Relaxed structures: Fm-3m Pd(110) on P6322 CaTa4O11(11-20)

12 cells of Pd(110) on 1 of CaTa4O11(11-20), with [1-10] along [1-100]; the film is strained by +5.0% and −2.5% in the plane and −1.4% along its normal. The learned potential PET-MAD placed the film on the substrate, for up to three pairs of terminations. DFT then relaxed up to 6 Å on each side of the interface, with the rest of the substrate held and the rest of the film rigid, and the same atoms of each slab alone.

The interface (12 Ca, 132 O, 108 Pd and 48 Ta atoms), relaxed in r2SCAN+rVV10:
300
Lattice="10.7429 0 0 0 12.2757 0 0 0 44.8" pbc="T T F"
O 5.37 0.006 7.175
O 3.036 1.627 7.268
O 7.697 10.645 7.273
O 7.832 1.821 7.738
O 2.901 10.46 7.73
Ta 3.602 0.031 7.873
Ta 7.137 12.245 7.874
O 10.485 1.807 7.995
O 0.252 10.463 7.994
O 4.649 6.042 8.366
O 6.097 6.24 8.366
Ta 10.742 12.272 8.504
Ca 1.851 3.229 8.733
Ca 8.885 9.044 8.736
O 1.816 5.648 8.798
O 8.926 6.63 8.797
O 1.81 0.277 8.947
Ta 8.912 2.917 8.953
Ta 1.831 9.356 8.95
O 8.928 11.999 8.952
O 10.365 4.225 9.106
O 0.378 8.052 9.108
O 7.659 4.176 9.577
O 3.086 8.096 9.57
O 4.067 0.08 9.715
Ta 0.002 6.137 9.685
O 6.657 12.199 9.708
Ta 3.465 6.107 9.904
Ta 7.286 6.167 9.904
O 3.392 4.188 10.371
O 7.35 8.088 10.372
O 8.831 1.957 10.519
O 1.916 10.316 10.516
O 0.001 12.274 10.487
O 5.372 6.136 10.662
O 2.268 1.956 10.939
O 8.469 10.322 10.942
Ta 2.008 0.11 10.952
Ta 8.736 12.165 10.955
Ta 5.371 0 11.237
O 9.465 6.08 11.17
O 1.272 6.192 11.174
O 5.07 1.913 11.412
O 5.671 10.361 11.413
O 7.213 5.664 11.919
O 3.528 6.615 11.916
O 7.167 0.5 11.971
Ta 3.614 3.138 12.007
Ta 7.125 9.136 12.007
O 3.574 11.776 11.973
Ca 7.158 3.138 12.079
Ca 3.582 9.139 12.08
O 5.093 4.186 12.649
O 1.324 0.019 12.721
O 5.646 8.091 12.651
O 9.418 12.26 12.723
Ta 5.371 6.138 12.838
O 2.318 4.222 12.968
O 8.425 8.054 12.968
Ta 1.932 6.138 13.083
Ta 8.811 6.138 13.083
O 5.371 0 13.533
O 8.717 4.222 13.475
O 0 6.138 13.503
O 2.026 8.054 13.475
O 3.346 1.916 13.561
O 7.397 10.359 13.561
Ta 3.439 0 13.953
Ta 7.303 0 13.953
O 7.69 1.916 14.068
O 3.053 10.359 14.068
Ta 0 0 14.198
O 4.041 6.138 14.301
O 6.702 6.138 14.301
O 10.45 1.916 14.475
O 0.293 10.359 14.475
O 1.79 0.428 15.068
Ca 1.79 3.069 15.068
Ta 8.952 3.069 15.068
O 1.79 5.71 15.068
O 8.952 6.566 15.068
Ta 1.79 9.207 15.068
Ca 8.952 9.207 15.068
O 8.952 11.848 15.068
O 10.45 4.222 15.662
O 0.293 8.054 15.662
O 4.041 0 15.836
O 6.702 0 15.836
Ta 0 6.138 15.939
O 7.69 4.222 16.069
O 3.053 8.054 16.069
Ta 3.439 6.138 16.184
Ta 7.303 6.138 16.184
O 0 0 16.634
O 3.346 4.222 16.576
O 5.371 6.138 16.604
O 7.397 8.054 16.576
O 8.717 1.916 16.662
O 2.026 10.359 16.662
Ta 1.932 0 17.054
Ta 8.811 0 17.054
O 2.318 1.916 17.169
O 8.425 10.359 17.169
Ta 5.371 0 17.299
O 1.33 6.138 17.402
O 9.413 6.138 17.402
O 5.079 1.916 17.576
O 5.664 10.359 17.576
O 7.162 0.428 18.17
Ta 3.581 3.069 18.17
Ca 7.162 3.069 18.17
O 7.162 5.71 18.17
O 3.581 6.566 18.17
Ca 3.581 9.207 18.17
Ta 7.162 9.207 18.17
O 3.581 11.848 18.17
O 5.079 4.222 18.763
O 5.664 8.054 18.763
O 1.33 0 18.938
O 9.413 0 18.938
Ta 5.371 6.138 19.04
O 2.318 4.222 19.17
O 8.425 8.054 19.17
Ta 1.932 6.138 19.285
Ta 8.811 6.138 19.285
O 5.371 0 19.735
O 8.717 4.222 19.677
O 0 6.138 19.706
O 2.026 8.054 19.677
O 3.346 1.916 19.763
O 7.397 10.359 19.763
Ta 3.439 0 20.155
Ta 7.303 0 20.155
O 7.677 1.935 20.223
O 3.067 10.344 20.218
O 6.731 6.126 20.462
O 4.019 6.151 20.461
Ta 0.001 12.27 20.506
O 10.428 1.939 20.622
O 0.312 10.33 20.612
Ca 1.739 2.989 21.21
O 1.808 5.703 21.228
O 8.934 6.58 21.233
Ca 9.008 9.289 21.211
O 1.808 0.466 21.259
Ta 8.953 3.032 21.258
Ta 1.791 9.236 21.254
O 8.933 11.819 21.288
O 10.43 4.223 21.834
O 0.308 8.057 21.837
O 6.641 0.046 21.975
O 4.033 12.259 22.03
Ta 10.739 6.138 22.094
O 7.612 4.206 22.277
O 3.133 8.068 22.262
Ta 7.306 6.068 22.372
Ta 3.45 6.214 22.37
O 3.441 4.15 22.539
O 7.321 8.141 22.559
O 5.376 6.146 22.656
O 0.043 12.252 22.711
O 8.7 1.917 22.824
O 2.083 10.351 22.8
Ta 2.005 12.214 23.421
Ta 5.413 0.02 23.491
Ta 8.925 0.07 23.476
O 2.277 1.901 23.479
O 1.44 6.118 23.451
O 9.3 6.152 23.478
O 8.489 10.4 23.561
O 5.768 10.383 23.816
O 4.99 1.907 23.855
Ta 3.53 3.194 24.112
Ta 7.19 9.115 24.118
Ca 7.107 2.855 24.295
Ca 3.61 9.418 24.315
O 7.067 5.939 24.449
O 7.08 0.442 24.499
O 3.669 6.355 24.457
O 3.779 11.834 24.493
O 5.111 4.246 24.843
O 5.574 8.069 24.866
O 9.605 0.385 25.083
O 2.236 4.231 25.081
O 8.443 8.048 25.148
O 1.887 8.153 25.099
O 1.343 11.934 25.06
O 8.742 4.131 25.282
Ta 5.374 6.152 25.363
Ta 1.849 6.295 25.413
Ta 8.843 6.029 25.474
O 10.724 6.156 25.615
Pd 4.483 12.238 26.746
Pd 7.192 0.009 26.752
Pd 9.896 0.042 27.043
Pd 4.695 3.969 26.951
Pd 7.397 4.095 27.034
Pd 7.439 8.215 27.034
Pd 4.733 8.288 26.954
Pd 1.815 12.243 27.007
Pd 10.03 3.918 27.071
Pd 1.974 3.997 27.108
Pd 1.985 8.327 27.132
Pd 10.075 8.287 27.088
Pd 3.342 6.151 28.014
Pd 6.003 6.138 28.058
Pd 3.303 1.96 28.234
Pd 5.966 1.972 28.181
Pd 8.732 6.138 28.248
Pd 5.988 10.299 28.19
Pd 0.61 2.006 28.336
Pd 8.621 2.004 28.295
Pd 0.664 6.131 28.29
Pd 0.596 10.281 28.343
Pd 3.326 10.29 28.276
Pd 8.646 10.283 28.257
Pd 7.323 0.002 29.534
Pd 4.646 -0.001 29.557
Pd 10.008 0.001 29.641
Pd 1.952 4.07 29.641
Pd 4.621 4.077 29.554
Pd 7.288 4.083 29.631
Pd 4.622 8.18 29.574
Pd 7.294 8.194 29.616
Pd 1.96 12.272 29.628
Pd 10.004 4.079 29.671
Pd 1.958 8.203 29.66
Pd 10.002 8.195 29.683
Pd 5.966 2.026 30.94
Pd 3.284 6.126 30.901
Pd 5.954 6.135 30.907
Pd 5.971 10.245 30.939
Pd 0.599 2.038 31.007
Pd 3.293 2.038 30.962
Pd 8.646 2.03 30.99
Pd 0.603 6.134 30.981
Pd 8.645 6.138 30.979
Pd 0.598 10.237 31.011
Pd 3.295 10.235 30.979
Pd 8.646 10.245 30.977
Pd 1.939 4.09 32.325
Pd 4.625 4.09 32.325
Pd 7.31 4.09 32.325
Pd 9.996 4.09 32.325
Pd 1.939 8.181 32.325
Pd 4.625 8.181 32.325
Pd 7.31 8.181 32.325
Pd 9.996 8.181 32.325
Pd 1.939 12.273 32.325
Pd 4.625 12.273 32.325
Pd 7.31 12.273 32.325
Pd 9.996 12.273 32.325
Pd 0.597 2.044 33.649
Pd 3.283 2.044 33.649
Pd 5.969 2.044 33.649
Pd 8.654 2.044 33.649
Pd 0.597 6.136 33.649
Pd 3.283 6.136 33.649
Pd 5.969 6.136 33.649
Pd 8.654 6.136 33.649
Pd 0.597 10.228 33.649
Pd 3.283 10.228 33.649
Pd 5.969 10.228 33.649
Pd 8.654 10.228 33.649
Pd 1.948 -0.001 34.989
Pd 4.634 -0.001 34.989
Pd 7.319 -0.001 34.989
Pd 10.005 -0.001 34.989
Pd 1.948 4.091 34.989
Pd 4.634 4.091 34.989
Pd 7.319 4.091 34.989
Pd 10.005 4.091 34.989
Pd 1.948 8.183 34.989
Pd 4.634 8.183 34.989
Pd 7.319 8.183 34.989
Pd 10.005 8.183 34.989
Pd 0.606 2.044 36.393
Pd 3.291 2.044 36.393
Pd 5.977 2.044 36.393
Pd 8.663 2.044 36.393
Pd 0.606 6.136 36.393
Pd 3.291 6.136 36.393
Pd 5.977 6.136 36.393
Pd 8.663 6.136 36.393
Pd 0.606 10.228 36.393
Pd 3.291 10.228 36.393
Pd 5.977 10.228 36.393
Pd 8.663 10.228 36.393
Pd 1.949 4.088 37.615
Pd 4.635 4.088 37.615
Pd 7.321 4.088 37.615
Pd 10.006 4.088 37.615
Pd 1.949 8.18 37.615
Pd 4.635 8.18 37.615
Pd 7.321 8.18 37.615
Pd 10.006 8.18 37.615
Pd 1.949 12.272 37.615
Pd 4.635 12.272 37.615
Pd 7.321 12.272 37.615
Pd 10.006 12.272 37.615

The slab of P6322 CaTa4O11(11-20) alone (12 Ca, 132 O and 48 Ta atoms), relaxed in r2SCAN+rVV10:
192
Lattice="10.7429 0 0 0 12.2757 0 0 0 32" pbc="T T F"
O 5.37 0.006 6.549
O 3.036 1.627 6.641
O 7.697 10.645 6.646
O 7.832 1.821 7.112
O 2.901 10.46 7.103
Ta 3.602 0.031 7.247
Ta 7.137 12.245 7.248
O 10.485 1.807 7.368
O 0.252 10.463 7.367
O 4.649 6.042 7.739
O 6.097 6.24 7.739
Ta 10.742 12.272 7.877
Ca 1.851 3.229 8.107
Ca 8.885 9.044 8.109
O 1.816 5.648 8.172
O 8.926 6.63 8.171
O 1.81 0.277 8.321
Ta 8.912 2.917 8.327
Ta 1.831 9.356 8.324
O 8.928 11.999 8.325
O 10.365 4.225 8.48
O 0.378 8.052 8.482
O 3.086 8.096 8.944
O 7.659 4.176 8.951
O 4.067 0.08 9.089
Ta 0.002 6.137 9.059
O 6.657 12.199 9.082
Ta 3.465 6.107 9.277
Ta 7.286 6.167 9.277
O 3.392 4.188 9.744
O 7.35 8.088 9.745
O 8.831 1.957 9.892
O 1.916 10.316 9.889
O 0.001 12.274 9.861
O 5.372 6.136 10.035
Ta 2.008 0.11 10.325
O 2.268 1.956 10.312
O 8.469 10.322 10.316
Ta 8.736 12.165 10.328
O 9.465 6.08 10.544
O 1.272 6.192 10.547
Ta 5.371 0 10.611
O 5.07 1.913 10.785
O 5.671 10.361 10.787
O 7.167 0.5 11.344
O 7.213 5.664 11.293
O 3.528 6.615 11.29
O 3.574 11.776 11.346
Ta 3.614 3.138 11.38
Ta 7.125 9.136 11.381
Ca 7.158 3.138 11.452
Ca 3.582 9.139 11.453
O 5.093 4.186 12.023
O 5.646 8.091 12.024
O 1.324 0.019 12.094
O 9.418 12.26 12.096
Ta 5.371 6.138 12.211
O 2.318 4.222 12.341
O 8.425 8.054 12.341
Ta 1.932 6.138 12.456
Ta 8.811 6.138 12.456
O 8.717 4.222 12.848
O 2.026 8.054 12.848
O 5.371 0 12.906
O 3.346 1.916 12.934
O 0 6.138 12.877
O 7.397 10.359 12.934
Ta 3.439 0 13.326
Ta 7.303 0 13.326
O 7.69 1.916 13.442
O 3.053 10.359 13.442
Ta 0 0 13.572
O 4.041 6.138 13.674
O 6.702 6.138 13.674
O 10.45 1.916 13.849
O 0.293 10.359 13.849
O 1.79 0.428 14.442
Ca 1.79 3.069 14.442
Ta 8.952 3.069 14.442
O 1.79 5.71 14.442
O 8.952 6.566 14.442
Ta 1.79 9.207 14.442
Ca 8.952 9.207 14.442
O 8.952 11.848 14.442
O 10.45 4.222 15.035
O 0.293 8.054 15.035
O 4.041 0 15.21
O 6.702 0 15.21
Ta 0 6.138 15.312
O 7.69 4.222 15.442
O 3.053 8.054 15.442
Ta 3.439 6.138 15.558
Ta 7.303 6.138 15.558
O 3.346 4.222 15.95
O 7.397 8.054 15.95
O 0 0 16.007
O 8.717 1.916 16.036
O 5.371 6.138 15.978
O 2.026 10.359 16.036
Ta 1.932 0 16.428
Ta 8.811 0 16.428
O 2.318 1.916 16.543
O 8.425 10.359 16.543
Ta 5.371 0 16.673
O 1.33 6.138 16.775
O 9.413 6.138 16.775
O 5.079 1.916 16.95
O 5.664 10.359 16.95
O 7.162 0.428 17.543
Ta 3.581 3.069 17.543
Ca 7.162 3.069 17.543
O 7.162 5.71 17.543
O 3.581 6.566 17.543
Ca 3.581 9.207 17.543
Ta 7.162 9.207 17.543
O 3.581 11.848 17.543
O 5.079 4.222 18.137
O 5.664 8.054 18.137
O 1.33 0 18.311
O 9.413 0 18.311
Ta 5.371 6.138 18.413
O 2.318 4.222 18.544
O 8.425 8.054 18.544
Ta 1.932 6.138 18.659
Ta 8.811 6.138 18.659
O 5.371 0 19.109
O 3.346 1.916 19.137
O 8.717 4.222 19.051
O 0 6.138 19.079
O 2.026 8.054 19.051
O 7.397 10.359 19.137
Ta 3.439 0 19.529
Ta 7.303 0 19.529
O 7.64 1.948 19.644
O 3.103 10.328 19.644
Ta -0.001 0 19.891
O 4.044 6.111 19.874
O 6.7 6.165 19.874
O 10.427 1.948 20.003
O 0.316 10.328 20.003
Ca 1.761 2.906 20.566
Ta 8.943 2.995 20.642
O 1.788 5.653 20.624
O 8.956 6.624 20.624
Ta 1.8 9.281 20.642
Ca 8.983 9.369 20.563
O 1.798 0.462 20.674
O 8.944 11.813 20.675
O 10.429 4.234 21.201
O 0.315 8.042 21.201
O 4.124 0.173 21.335
O 6.616 12.102 21.333
Ta 0.001 6.138 21.397
O 7.644 4.249 21.654
Ta 7.389 6.084 21.677
Ta 3.355 6.193 21.677
O 3.1 8.029 21.653
O 3.335 4.115 22.115
O 5.372 6.141 22.138
O 7.413 8.164 22.116
O 0 0.001 22.17
O 8.685 1.988 22.247
O 2.058 10.289 22.246
Ta 5.372 0 22.833
O 9.441 6.098 22.908
O 1.304 6.178 22.908
Ta 8.903 0.155 23.047
Ta 1.845 12.124 23.041
O 2.234 1.866 23.31
O 8.511 10.414 23.318
O 4.965 1.971 23.388
O 5.78 10.306 23.388
O 7.183 5.92 23.65
O 3.561 6.358 23.65
Ta 3.505 3.174 23.702
Ta 7.241 9.104 23.704
O 7.003 0.526 23.768
O 3.742 11.75 23.769
Ca 7.214 2.873 23.977
Ca 3.53 9.404 23.977
Ta 5.372 6.139 24.132
O 9.524 0.746 24.544
O 1.22 11.54 24.54
O 5.133 4.316 24.612
O 5.611 7.962 24.614
Ta 1.782 6.114 24.766
Ta 8.963 6.162 24.766
O 2.488 4.322 24.97
O 8.255 7.954 24.971
O 8.312 4.622 25.418
O 0.001 6.138 25.42
O 2.431 7.654 25.418

The strained slab of Fm-3m Pd(110) alone (108 Pd atoms), relaxed in r2SCAN+rVV10:
108
Lattice="10.7429 0 0 0 12.2757 0 0 0 24" pbc="T T F"
Pd 2.002 4.084 6.716
Pd 4.688 4.086 6.716
Pd 7.374 4.086 6.716
Pd 10.06 4.085 6.716
Pd 2.003 8.178 6.716
Pd 4.688 8.177 6.716
Pd 7.374 8.177 6.716
Pd 10.06 8.177 6.715
Pd 2.002 12.269 6.716
Pd 4.688 12.269 6.716
Pd 7.374 12.269 6.716
Pd 10.059 12.269 6.716
Pd 0.648 2.039 7.906
Pd 3.334 2.039 7.906
Pd 6.019 2.04 7.905
Pd 8.705 2.04 7.905
Pd 0.648 6.131 7.904
Pd 3.334 6.131 7.905
Pd 6.019 6.131 7.906
Pd 8.706 6.131 7.905
Pd 0.648 10.223 7.906
Pd 3.334 10.223 7.906
Pd 6.02 10.223 7.905
Pd 8.705 10.223 7.905
Pd 1.964 4.086 9.326
Pd 4.649 4.086 9.326
Pd 7.335 4.085 9.326
Pd 10.021 4.086 9.326
Pd 1.964 8.177 9.326
Pd 4.649 8.178 9.326
Pd 7.335 8.178 9.326
Pd 10.021 8.177 9.326
Pd 1.964 12.269 9.326
Pd 4.65 12.27 9.326
Pd 7.335 12.27 9.326
Pd 10.021 12.269 9.326
Pd 0.601 2.04 10.652
Pd 3.287 2.04 10.652
Pd 5.972 2.04 10.651
Pd 8.658 2.04 10.651
Pd 0.601 6.132 10.651
Pd 3.287 6.131 10.652
Pd 5.972 6.131 10.652
Pd 8.658 6.131 10.652
Pd 0.601 10.223 10.652
Pd 3.287 10.223 10.652
Pd 5.972 10.223 10.651
Pd 8.658 10.223 10.652
Pd 1.932 4.085 12.009
Pd 4.618 4.085 12.009
Pd 7.304 4.085 12.009
Pd 9.99 4.085 12.009
Pd 1.932 8.177 12.009
Pd 4.618 8.177 12.009
Pd 7.304 8.177 12.009
Pd 9.99 8.177 12.009
Pd 1.932 12.269 12.009
Pd 4.618 12.269 12.009
Pd 7.304 12.269 12.009
Pd 9.99 12.269 12.009
Pd 0.591 2.04 13.333
Pd 3.277 2.04 13.333
Pd 5.962 2.04 13.333
Pd 8.648 2.04 13.333
Pd 0.591 6.132 13.333
Pd 3.277 6.132 13.333
Pd 5.962 6.132 13.333
Pd 8.648 6.132 13.333
Pd 0.591 10.224 13.333
Pd 3.277 10.224 13.333
Pd 5.962 10.224 13.333
Pd 8.648 10.224 13.333
Pd 1.942 4.087 14.673
Pd 4.627 4.087 14.673
Pd 7.313 4.087 14.673
Pd 9.999 4.087 14.673
Pd 1.942 8.179 14.673
Pd 4.627 8.179 14.673
Pd 7.313 8.179 14.673
Pd 9.999 8.179 14.673
Pd 1.942 12.271 14.673
Pd 4.627 12.271 14.673
Pd 7.313 12.271 14.673
Pd 9.999 12.271 14.673
Pd 0.599 2.04 16.077
Pd 3.285 2.04 16.077
Pd 5.971 2.04 16.077
Pd 8.656 2.04 16.077
Pd 0.599 6.132 16.077
Pd 3.285 6.132 16.077
Pd 5.971 6.132 16.077
Pd 8.656 6.132 16.077
Pd 0.599 10.223 16.077
Pd 3.285 10.223 16.077
Pd 5.971 10.223 16.077
Pd 8.656 10.223 16.077
Pd 1.943 4.084 17.299
Pd 4.629 4.084 17.299
Pd 7.314 4.084 17.299
Pd 10 4.084 17.299
Pd 1.943 8.176 17.299
Pd 4.629 8.176 17.299
Pd 7.314 8.176 17.299
Pd 10 8.176 17.299
Pd 1.943 12.268 17.299
Pd 4.629 12.268 17.299
Pd 7.314 12.268 17.299
Pd 10 12.268 17.299

The interface (12 Ca, 132 O, 108 Pd and 48 Ta atoms), relaxed in r2SCAN+rVV10:
300
Lattice="10.7429 0 0 0 12.2757 0 0 0 44.8" pbc="T T F"
O 4.411 1.654 7.065
O 6.337 10.621 7.069
O 9.409 5.312 7.187
O 1.32 6.941 7.181
Ta 5.375 -0.001 7.617
O 6.992 0.91 7.986
O 3.749 11.377 7.997
Ca 7.361 3.242 8.231
O 6.97 5.642 8.201
O 3.769 6.638 8.211
Ca 3.389 9.039 8.242
Ta 3.685 3.005 8.288
O 2.285 4.222 8.312
O 8.464 8.045 8.303
Ta 7.066 9.264 8.287
O 5.163 4.028 8.596
O 5.585 8.247 8.602
Ta 8.939 5.995 8.71
Ta 1.804 6.277 8.707
O 9.233 0.004 8.912
O 1.512 12.274 8.914
Ta 5.373 6.138 9.161
O 0.001 6.135 9.501
O 8.783 4.226 9.609
O 1.95 8.054 9.6
O 5.378 12.271 9.558
O 3.383 1.999 9.774
O 7.375 10.27 9.77
Ta 7.479 0.179 10.008
Ta 3.265 12.1 10.008
Ta -0.001 -0.001 10.084
O 7.626 2.018 10.224
O 3.116 10.26 10.228
O 10.436 1.911 10.534
O 4.226 5.542 10.544
O 6.528 6.726 10.542
O 0.307 10.365 10.532
O 1.796 5.721 11.075
O 8.953 6.561 11.078
O 1.792 0.446 11.174
Ta 9.021 3.133 11.223
Ta 1.722 9.14 11.221
O 8.951 11.832 11.174
Ca 1.727 3.035 11.319
Ca 9.018 9.238 11.325
O 6.713 0.038 11.866
O 10.499 4.184 11.859
Ta 0.004 6.138 11.94
O 0.245 8.094 11.862
O 4.034 12.24 11.866
O 7.66 4.26 12.104
O 3.085 8.014 12.099
Ta 3.416 6.071 12.251
Ta 7.337 6.202 12.252
O 0 0 12.714
O 8.717 1.916 12.742
O 3.262 4.186 12.701
O 5.371 6.138 12.684
O 7.478 8.091 12.7
O 2.026 10.359 12.742
Ta 1.932 0 13.134
Ta 8.811 0 13.134
O 2.318 1.916 13.249
O 8.425 10.359 13.249
Ta 5.371 0 13.38
O 1.33 6.138 13.482
O 9.413 6.138 13.482
O 5.079 1.916 13.656
O 5.664 10.359 13.656
O 7.162 0.428 14.25
Ta 3.581 3.069 14.25
Ca 7.162 3.069 14.25
O 7.162 5.71 14.25
O 3.581 6.566 14.25
Ca 3.581 9.207 14.25
Ta 7.162 9.207 14.25
O 3.581 11.848 14.25
O 5.079 4.222 14.843
O 5.664 8.054 14.843
O 1.33 0 15.018
O 9.413 0 15.018
Ta 5.371 6.138 15.12
O 2.318 4.222 15.25
O 8.425 8.054 15.25
Ta 1.932 6.138 15.365
Ta 8.811 6.138 15.365
O 5.371 0 15.815
O 3.346 1.916 15.843
O 8.717 4.222 15.757
O 0 6.138 15.786
O 2.026 8.054 15.757
O 7.397 10.359 15.843
Ta 3.439 0 16.235
Ta 7.303 0 16.235
O 7.69 1.916 16.351
O 3.053 10.359 16.351
Ta 0 0 16.481
O 4.041 6.138 16.583
O 6.702 6.138 16.583
O 10.45 1.916 16.758
O 0.293 10.359 16.758
O 1.79 0.428 17.351
Ca 1.79 3.069 17.351
Ta 8.952 3.069 17.351
O 1.79 5.71 17.351
O 8.952 6.566 17.351
Ta 1.79 9.207 17.351
Ca 8.952 9.207 17.351
O 8.952 11.848 17.351
O 10.45 4.222 17.944
O 0.293 8.054 17.944
O 4.041 0 18.119
O 6.702 0 18.119
Ta 0 6.138 18.221
O 7.69 4.222 18.351
O 3.053 8.054 18.351
Ta 3.439 6.138 18.466
Ta 7.303 6.138 18.466
O 0 0 18.916
O 8.717 1.916 18.945
O 3.346 4.222 18.858
O 5.371 6.138 18.887
O 7.397 8.054 18.858
O 2.026 10.359 18.945
Ta 1.932 0 19.337
Ta 8.811 0 19.337
O 2.318 1.916 19.452
O 8.425 10.359 19.452
Ta 5.371 0 19.582
O 1.33 6.138 19.684
O 9.413 6.138 19.684
O 5.079 1.916 19.859
O 5.664 10.359 19.859
O 7.176 5.694 20.439
O 3.588 6.566 20.441
O 7.119 0.398 20.504
Ta 3.574 3.03 20.486
Ca 7.169 3.022 20.494
Ta 7.171 9.217 20.469
Ca 3.594 9.27 20.464
O 3.623 11.91 20.538
O 5.087 4.213 21.017
O 5.661 8.06 21.027
O 1.207 0.031 21.09
O 9.343 0.047 21.223
Ta 5.394 6.13 21.23
O 2.34 4.243 21.495
Ta 1.925 6.152 21.543
O 8.419 8.027 21.473
Ta 8.828 6.122 21.566
O 10.741 6.136 21.923
O 8.669 4.245 22.026
O 2.075 8.054 21.971
O 7.466 10.36 22.043
O 3.401 1.896 22.103
O 5.5 0.001 22.386
Ta 0.054 0.107 22.576
O 7.689 1.92 22.647
O 3.159 10.378 22.61
Ta 7.446 12.268 22.555
Ta 3.645 0.003 22.702
O 4.063 6.06 22.726
O 6.716 6.194 22.745
O 0.371 10.371 22.877
O 10.442 1.963 22.976
O 1.764 0.366 23.495
Ca 9.045 9.207 23.519
Ta 1.804 9.265 23.537
Ca 1.772 3.19 23.61
O 1.743 5.847 23.586
O 9.028 6.556 23.634
O 9.166 11.839 23.551
Ta 8.895 3.139 23.698
O 10.467 4.25 24.203
O 0.327 8.075 24.216
Ta 0.015 6.175 24.399
Ta 3.556 6.257 24.548
O 7.087 12.047 24.541
Ta 7.233 6.346 24.627
O 2.997 8.038 24.646
O 3.861 12.216 24.594
O 7.81 4.418 24.681
O 7.493 8.129 25.041
O 8.707 1.877 25.143
O 5.382 6.21 25.107
O 1.944 10.38 25.128
O 2.282 1.976 25.373
O 3 4.666 25.356
Ta 2.063 0.09 25.474
O 0.059 0.201 25.456
Ta 8.741 12.13 25.513
O 9.216 10.266 25.594
Pd 10.707 5.799 26.847
Pd 7.784 9.397 26.851
Pd 8.04 5.592 26.978
Pd 5.312 1.611 27.131
Pd 2.599 5.614 27.133
Pd 10.547 9.655 27.133
Pd 2.49 9.826 27.069
Pd 5.166 9.762 27.068
Pd 10.69 1.543 27.18
Pd 7.989 1.728 27.153
Pd 5.307 5.718 27.203
Pd 2.647 1.745 27.346
Pd 6.634 11.765 28.203
Pd 9.287 7.613 28.335
Pd 1.223 7.711 28.322
Pd 3.899 7.759 28.34
Pd 3.948 11.827 28.337
Pd 9.284 11.771 28.296
Pd 1.232 3.697 28.421
Pd 6.641 3.675 28.414
Pd 9.356 3.688 28.372
Pd 6.603 7.718 28.374
Pd 1.251 11.815 28.398
Pd 3.994 3.695 28.475
Pd 7.978 9.763 29.621
Pd 7.962 1.559 29.728
Pd 2.596 5.735 29.748
Pd 7.949 5.687 29.746
Pd 10.649 5.689 29.716
Pd 2.595 9.767 29.694
Pd 5.288 9.791 29.73
Pd 2.615 1.593 29.835
Pd 5.295 1.566 29.759
Pd 10.654 1.599 29.782
Pd 5.279 5.732 29.786
Pd 10.655 9.748 29.753
Pd 6.629 11.8 31.049
Pd 6.623 3.633 31.1
Pd 9.304 3.641 31.087
Pd 1.247 3.665 31.109
Pd 3.939 3.653 31.128
Pd 1.245 7.73 31.078
Pd 9.3 7.732 31.077
Pd 3.933 7.76 31.09
Pd 6.628 7.764 31.094
Pd 1.251 11.805 31.109
Pd 3.937 11.802 31.088
Pd 9.306 11.806 31.074
Pd 2.59 1.596 32.45
Pd 5.276 1.596 32.45
Pd 7.962 1.596 32.45
Pd 10.647 1.596 32.45
Pd 2.59 5.688 32.45
Pd 5.276 5.688 32.45
Pd 7.962 5.688 32.45
Pd 10.647 5.688 32.45
Pd 2.59 9.78 32.45
Pd 5.276 9.78 32.45
Pd 7.962 9.78 32.45
Pd 10.647 9.78 32.45
Pd 1.249 3.642 33.774
Pd 3.934 3.642 33.774
Pd 6.62 3.642 33.774
Pd 9.306 3.642 33.774
Pd 1.249 7.734 33.774
Pd 3.934 7.734 33.774
Pd 6.62 7.734 33.774
Pd 9.306 7.734 33.774
Pd 1.249 11.826 33.774
Pd 3.934 11.826 33.774
Pd 6.62 11.826 33.774
Pd 9.306 11.826 33.774
Pd 2.599 1.597 35.114
Pd 5.285 1.597 35.114
Pd 7.971 1.597 35.114
Pd 10.656 1.597 35.114
Pd 2.599 5.689 35.114
Pd 5.285 5.689 35.114
Pd 7.971 5.689 35.114
Pd 10.656 5.689 35.114
Pd 2.599 9.781 35.114
Pd 5.285 9.781 35.114
Pd 7.971 9.781 35.114
Pd 10.656 9.781 35.114
Pd 1.257 3.642 36.518
Pd 3.943 3.642 36.518
Pd 6.628 3.642 36.518
Pd 9.314 3.642 36.518
Pd 1.257 7.734 36.518
Pd 3.943 7.734 36.518
Pd 6.628 7.734 36.518
Pd 9.314 7.734 36.518
Pd 1.257 11.826 36.518
Pd 3.943 11.826 36.518
Pd 6.628 11.826 36.518
Pd 9.314 11.826 36.518
Pd 2.601 1.594 37.74
Pd 5.286 1.594 37.74
Pd 7.972 1.594 37.74
Pd 10.658 1.594 37.74
Pd 2.601 5.686 37.74
Pd 5.286 5.686 37.74
Pd 7.972 5.686 37.74
Pd 10.658 5.686 37.74
Pd 2.601 9.778 37.74
Pd 5.286 9.778 37.74
Pd 7.972 9.778 37.74
Pd 10.658 9.778 37.74
